Relaxed structures from a DFT study of Al(CH3) adsorbed on Rh(111)

They can include metastable forms and reference structures, such as a clean host or a free molecule. Learned potentials proposed many of the starting structures, and made any amorphous part.

A slab (AlCH3Rh64), relaxed in rev-vdW-DF2 with the first 32 atoms held:
69
Lattice="10.7803 0 0 -5.3901 9.336 0 0 0 25" pbc="T T F"
Rh 0 1.556 6
Rh 2.695 1.556 6
Rh 5.39 1.556 6
Rh 8.085 1.556 6
Rh -1.347 3.89 6
Rh 1.347 3.89 6
Rh 4.043 3.89 6
Rh 6.738 3.89 6
Rh -2.695 6.224 6
Rh 0 6.224 6
Rh 2.695 6.224 6
Rh 5.39 6.224 6
Rh -4.043 8.558 6
Rh -1.348 8.558 6
Rh 1.348 8.558 6
Rh 4.043 8.558 6
Rh 1.347 0.778 8.2
Rh 4.043 0.778 8.2
Rh 6.738 0.778 8.2
Rh 9.433 0.778 8.2
Rh 0 3.112 8.2
Rh 2.695 3.112 8.2
Rh 5.39 3.112 8.2
Rh 8.085 3.112 8.2
Rh -1.347 5.446 8.2
Rh 1.347 5.446 8.2
Rh 4.043 5.446 8.2
Rh 6.738 5.446 8.2
Rh -2.695 7.78 8.2
Rh 0 7.78 8.2
Rh 2.695 7.78 8.2
Rh 5.39 7.78 8.2
Rh 2.687 0.009 10.362
Rh 5.385 0.004 10.371
Rh 8.083 0.008 10.363
Rh 10.774 0.004 10.389
Rh 1.345 2.331 10.366
Rh 4.034 2.335 10.373
Rh 6.735 2.336 10.374
Rh 9.425 2.332 10.363
Rh -0.006 4.669 10.367
Rh 2.689 4.671 10.371
Rh 5.385 4.675 10.373
Rh 8.08 4.671 10.371
Rh -1.355 7.006 10.367
Rh 1.344 7.006 10.367
Rh 4.044 7.006 10.365
Rh 6.726 7.005 10.362
Rh 2.692 1.564 12.541
Rh 5.379 1.559 12.537
Rh 8.068 1.566 12.54
Rh -1.356 3.897 12.536
Rh 1.339 3.898 12.537
Rh 4.036 3.894 12.535
Rh 6.729 3.898 12.537
Rh -2.705 6.226 12.537
Rh -0.008 6.229 12.529
Rh 2.684 6.228 12.537
Rh 5.382 6.223 12.541
Rh -1.354 8.565 12.537
Rh 1.337 8.561 12.536
Rh -0.012 1.612 12.567
Rh -4.003 8.536 12.564
Rh 3.989 8.54 12.566
Al 0.001 -0.001 14.448
C -0.001 0.004 16.404
H 9.792 0.302 16.787
H 0.753 0.708 16.787
H 5.624 8.334 16.783

A slab (AlCH3Rh64), relaxed in rev-vdW-DF2 with the first 32 atoms held:
69
Lattice="10.7803 0 0 -5.3901 9.336 0 0 0 25" pbc="T T F"
Rh 0 1.556 6
Rh 2.695 1.556 6
Rh 5.39 1.556 6
Rh 8.085 1.556 6
Rh -1.347 3.89 6
Rh 1.347 3.89 6
Rh 4.043 3.89 6
Rh 6.738 3.89 6
Rh -2.695 6.224 6
Rh 0 6.224 6
Rh 2.695 6.224 6
Rh 5.39 6.224 6
Rh -4.043 8.558 6
Rh -1.348 8.558 6
Rh 1.348 8.558 6
Rh 4.043 8.558 6
Rh 1.347 0.778 8.2
Rh 4.043 0.778 8.2
Rh 6.738 0.778 8.2
Rh 9.433 0.778 8.2
Rh 0 3.112 8.2
Rh 2.695 3.112 8.2
Rh 5.39 3.112 8.2
Rh 8.085 3.112 8.2
Rh -1.347 5.446 8.2
Rh 1.347 5.446 8.2
Rh 4.043 5.446 8.2
Rh 6.738 5.446 8.2
Rh -2.695 7.78 8.2
Rh 0 7.78 8.2
Rh 2.695 7.78 8.2
Rh 5.39 7.78 8.2
Rh 5.39 0.007 10.351
Rh 8.08 0.003 10.372
Rh 10.769 0.007 10.351
Rh 1.345 2.333 10.37
Rh 4.035 2.333 10.371
Rh 6.733 2.337 10.372
Rh 9.428 2.337 10.372
Rh -0.008 4.675 10.371
Rh 2.689 4.672 10.365
Rh 5.387 4.675 10.371
Rh 8.08 4.664 10.351
Rh -4.042 7.008 10.379
Rh -1.358 7.008 10.376
Rh 1.337 7.006 10.371
Rh 4.043 7.005 10.37
Rh -2.7 9.333 10.379
Rh -0.008 1.562 12.533
Rh 5.383 1.56 12.533
Rh 8.077 1.561 12.536
Rh -1.357 3.896 12.533
Rh 1.34 3.894 12.532
Rh 4.033 3.896 12.532
Rh 6.731 3.894 12.533
Rh -0.004 6.226 12.55
Rh 2.688 6.228 12.532
Rh 1.338 8.563 12.533
Rh 4.033 8.562 12.533
Rh 2.686 1.568 12.551
Rh -2.701 6.196 12.566
Rh 5.375 6.226 12.551
Rh -4.084 8.582 12.569
Rh -1.326 8.576 12.567
Al -2.709 7.788 14.473
C -2.709 7.787 16.427
H -1.907 7.138 16.809
H -3.671 7.417 16.81
H -2.547 8.805 16.811
